Relaxed structures: Fm-3m Cu(111) on R-3m MgB9N(0001)

13 cells of Cu(111) on 3 of MgB9N(0001), with [13-4] along [10-10]; the film is strained by +4.2% and +4.2% in the plane and −2.8% along its normal. The learned potential PET-MAD placed the film on the substrate, for up to three pairs of terminations. DFT then relaxed up to 6 Å on each side of the interface, with the rest of the substrate held and the rest of the film rigid, and the same atoms of each slab alone.

The slab of R-3m MgB9N(0001) alone (162 B, 18 Mg and 18 N atoms), relaxed in r2SCAN+rVV10:
198
Lattice="0 9.4845 0 -8.2138 -4.7423 0 0 0 32" pbc="T T F"
Mg -5.502 0.011 6.697
Mg -0.026 0.011 6.697
Mg -2.764 4.754 6.697
B -6.277 -2.692 6.806
B -4.669 -2.692 6.794
B -8.213 0.655 6.807
B -2.737 0.655 6.807
B -7.407 2.05 6.794
B -3.539 2.05 6.806
B -1.931 2.05 6.794
B -5.475 5.397 6.807
B -0.801 6.793 6.806
B -7.343 -2.083 7.947
B -3.61 -2.085 7.945
B -2.738 -0.573 7.945
B -6.348 2.657 7.945
B -4.605 2.66 7.947
B -0.872 2.657 7.945
B -5.476 4.17 7.945
B 0 4.17 7.945
B -1.867 7.402 7.947
N -5.475 0 8.762
N 0.001 0 8.762
N -2.737 4.742 8.762
B -8.213 -3.254 9.033
B -6.764 -0.744 9.034
B -4.186 -0.744 9.032
B -1.288 -0.744 9.034
B -5.475 1.488 9.033
B -6.924 3.998 9.032
B -4.026 3.998 9.034
B -1.448 3.998 9.032
B -2.737 6.231 9.033
B -6.758 -2.422 9.645
B -4.191 -2.42 9.645
B -2.738 0.099 9.646
B -6.929 2.322 9.645
B -4.02 2.321 9.645
B -1.453 2.322 9.645
B -5.476 4.841 9.646
B 0 4.841 9.646
B -1.282 7.063 9.645
N -5.475 -3.162 9.993
N -8.213 1.581 9.993
N -2.737 1.581 9.993
B -8.213 -2.599 10.696
B -7.33 -1.071 10.696
B -3.62 -1.071 10.695
B -1.854 -1.071 10.696
B -5.475 2.143 10.696
B -6.358 3.671 10.695
B -4.592 3.672 10.696
B -0.882 3.671 10.695
B -2.737 6.886 10.696
B -6.347 -0.503 11.944
B -4.604 -0.503 11.944
B -0.871 -0.503 11.944
B -5.476 1.006 11.944
B 0 1.006 11.944
B -7.343 4.239 11.944
B -3.609 4.239 11.944
B -1.867 4.239 11.944
B -2.738 5.748 11.944
Mg -5.476 -3.161 12.086
Mg -2.738 1.581 12.086
Mg 0 6.323 12.086
Mg -2.738 -1.581 13.247
Mg -5.476 3.161 13.247
Mg 0 3.162 13.247
B -7.343 -4.239 13.389
B -5.476 -1.006 13.389
B -6.347 0.503 13.389
B -4.604 0.503 13.389
B -0.871 0.503 13.389
B -2.738 3.736 13.389
B -3.609 5.245 13.389
B -1.867 5.245 13.389
B 0 8.478 13.389
B -6.361 -3.673 14.643
B -5.476 -2.139 14.643
B -7.329 1.07 14.643
B -3.623 1.07 14.643
B -1.853 1.07 14.643
B -2.738 2.603 14.643
B -4.591 5.812 14.643
B -0.885 5.812 14.643
B 0 7.345 14.643
N -2.738 -1.581 15.332
N -5.476 3.161 15.332
N 0 3.162 15.332
B -6.931 -2.322 15.672
B -4.021 -2.322 15.672
B -2.738 -0.099 15.672
B -6.759 2.421 15.672
B -4.193 2.421 15.672
B -1.283 2.421 15.672
B -5.476 4.643 15.672
B 0 4.643 15.672
B -1.455 7.163 15.672
B -6.931 -4.001 16.315
B -5.476 -1.482 16.315
B -6.759 0.741 16.315
B -4.193 0.741 16.315
B -1.283 0.741 16.315
B -2.738 3.26 16.315
B -4.021 5.483 16.315
B -1.455 5.483 16.315
B 0 8.003 16.315
N -5.476 0 16.655
N 0 0 16.655
N -2.738 4.742 16.655
B -6.361 -2.65 17.344
B -4.591 -2.65 17.344
B -2.738 0.559 17.344
B -7.329 2.092 17.344
B -3.623 2.092 17.344
B -1.853 2.092 17.344
B -5.476 5.301 17.344
B 0 5.301 17.344
B -0.885 6.834 17.344
B -7.342 -2.084 18.599
B -3.609 -2.084 18.599
B -2.738 -0.575 18.599
B -6.347 2.658 18.599
B -4.604 2.658 18.599
B -0.871 2.658 18.599
B -5.476 4.168 18.599
B 0 4.168 18.599
B -1.867 7.401 18.599
Mg -5.476 0 18.741
Mg 0 0 18.741
Mg -2.738 4.742 18.741
Mg -5.476 -3.162 19.902
Mg -2.738 1.581 19.902
Mg 0 6.323 19.902
B -7.342 -1.078 20.043
B -3.609 -1.078 20.043
B -1.867 -1.078 20.043
B -5.476 2.155 20.043
B 0 2.155 20.043
B -6.347 3.665 20.043
B -4.604 3.665 20.043
B -0.871 3.665 20.043
B -2.738 6.898 20.043
B -6.363 -0.508 21.292
B -4.596 -0.507 21.299
B -0.884 -0.51 21.298
B -5.478 1.024 21.301
B 0 1.017 21.305
B -7.325 4.232 21.302
B -3.618 4.237 21.292
B -1.859 4.232 21.287
B -2.739 5.767 21.291
N -8.212 1.58 21.968
N -2.74 1.582 22.015
N -5.478 6.317 22
B -5.485 -1.683 22.327
B -6.933 0.841 22.311
B -8.212 3.058 22.31
B -2.735 3.067 22.333
B -6.762 5.573 22.348
B -4.184 5.589 22.327
B -1.28 5.587 22.301
B -4.033 0.848 22.356
B -1.453 0.837 22.35
B -4.184 3.912 22.948
B -1.272 3.905 22.939
B -6.939 -0.854 22.958
B -4.035 -0.833 22.956
B -1.462 -0.839 22.961
B -5.49 1.684 22.983
B 0 1.661 22.977
B -6.757 3.88 22.986
B -2.732 6.44 22.955
N -2.75 -1.569 23.259
N -5.463 3.163 23.286
N -0.005 3.15 23.264
B -5.5 -1.025 24.02
B -6.395 0.499 24.005
B -2.702 3.739 24.037
B -3.588 5.285 24.015
B -1.804 5.292 23.974
B -0.024 8.417 24.007
B -4.635 0.521 24.059
B -0.882 0.489 24.058
B -7.334 5.22 24.06
B -7.672 0.817 24.985
B -0.394 7.128 24.98
B -5.322 -2.276 25.087
B -6.134 5.704 25.104
B -3.581 1.14 25.215
B -1.96 1.078 25.211
B -2.717 2.506 25.214
Mg -3.018 -1.307 25.31
Mg -0.43 3.048 25.285
Mg -4.861 3.434 25.279
B -4.56 5.853 25.324
B -0.917 5.755 25.445

The strained slab of Fm-3m Cu(111) alone (78 Cu atoms), relaxed in r2SCAN+rVV10:
78
Lattice="0 9.4845 0 -8.2138 -4.7423 0 0 0 23.04" pbc="T T F"
Cu -4.833 -2.557 6.586
Cu -7.36 -1.827 6.586
Cu -2.938 -0.733 6.586
Cu -5.465 -0.004 6.586
Cu -7.992 0.726 6.586
Cu -1.042 1.091 6.586
Cu -3.569 1.82 6.586
Cu -6.097 2.55 6.586
Cu -1.674 3.644 6.586
Cu -4.201 4.374 6.586
Cu -6.729 5.104 6.586
Cu -2.306 6.198 6.586
Cu -0.41 8.022 6.586
Cu -6.308 -2.922 8.549
Cu -4.412 -1.098 8.549
Cu -6.94 -0.369 8.549
Cu -2.517 0.726 8.549
Cu -5.044 1.455 8.549
Cu -7.572 2.185 8.549
Cu -0.621 2.55 8.549
Cu -3.149 3.279 8.549
Cu -5.676 4.009 8.549
Cu -8.203 4.738 8.549
Cu -1.253 5.103 8.549
Cu -3.781 5.833 8.549
Cu -1.885 7.657 8.549
Cu -7.783 -3.288 10.528
Cu -5.888 -1.464 10.528
Cu -1.465 -0.369 10.528
Cu -3.992 0.36 10.528
Cu -6.519 1.09 10.528
Cu -2.097 2.184 10.528
Cu -4.624 2.914 10.528
Cu -7.151 3.643 10.528
Cu -0.201 4.008 10.528
Cu -2.728 4.738 10.528
Cu -5.256 5.467 10.528
Cu -0.833 6.562 10.528
Cu -3.36 7.291 10.528
Cu -4.834 -2.558 12.508
Cu -7.361 -1.829 12.508
Cu -2.939 -0.734 12.508
Cu -5.466 -0.005 12.508
Cu -7.993 0.725 12.508
Cu -1.043 1.09 12.508
Cu -3.57 1.819 12.508
Cu -6.098 2.549 12.508
Cu -1.675 3.643 12.508
Cu -4.202 4.373 12.508
Cu -6.729 5.102 12.508
Cu -2.307 6.197 12.508
Cu -0.411 8.021 12.508
Cu -6.311 -2.927 14.49
Cu -4.416 -1.103 14.49
Cu -6.943 -0.373 14.49
Cu -2.52 0.721 14.49
Cu -5.048 1.45 14.49
Cu -7.575 2.18 14.49
Cu -0.625 2.545 14.49
Cu -3.152 3.274 14.49
Cu -5.679 4.004 14.49
Cu -8.207 4.734 14.49
Cu -1.257 5.098 14.49
Cu -3.784 5.828 14.49
Cu -1.889 7.652 14.49
Cu -7.785 -3.291 16.454
Cu -5.89 -1.467 16.454
Cu -1.467 -0.372 16.454
Cu -3.994 0.357 16.454
Cu -6.522 1.087 16.454
Cu -2.099 2.181 16.454
Cu -4.626 2.911 16.454
Cu -7.154 3.64 16.454
Cu -0.203 4.005 16.454
Cu -2.731 4.735 16.454
Cu -5.258 5.464 16.454
Cu -0.835 6.559 16.454
Cu -3.363 7.288 16.454
